Relaxed structures: R-3m RbLuS2(0001) on Fm-3m CeO2(111)

2 cells of RbLuS2(0001) on 2 of CeO2(111), with [11-20] along [10-1]; the film is strained by −2.9% and −2.9% in the plane and +2.1% along its normal. The learned potential PET-MAD placed the film on the substrate, for up to three pairs of terminations. DFT then relaxed up to 6 Å on each side of the interface, with the rest of the substrate held and the rest of the film rigid, and the same atoms of each slab alone.

The strained slab of R-3m RbLuS2(0001) alone (6 Lu, 6 Rb and 12 S atoms), relaxed in r2SCAN+rVV10:
24
Lattice="3.8341 0 0 0 6.6408 0 0 0 35.84" pbc="T T F"
Rb 3.831 2.232 6.649
S 3.83 0.006 8.692
S 1.913 3.357 8.702
Lu 1.913 1.11 10.181
Lu 3.83 4.467 10.183
S 3.83 2.239 11.657
S 1.913 5.551 11.668
Rb 3.83 0.023 14.041
Rb 1.913 3.344 14.041
S 1.912 1.131 16.436
S 3.829 4.451 16.436
Lu 3.83 2.236 17.922
Lu 1.913 5.557 17.922
S 3.83 0.023 19.407
S 1.913 3.343 19.407
Rb 1.913 1.13 21.799
Rb 3.83 4.45 21.799
S 3.828 2.234 24.137
S 1.911 5.563 24.131
Lu 3.826 0.012 25.638
Lu 1.909 3.361 25.636
S 1.911 1.117 27.126
S 3.829 4.465 27.128
Rb 3.83 2.25 29.23
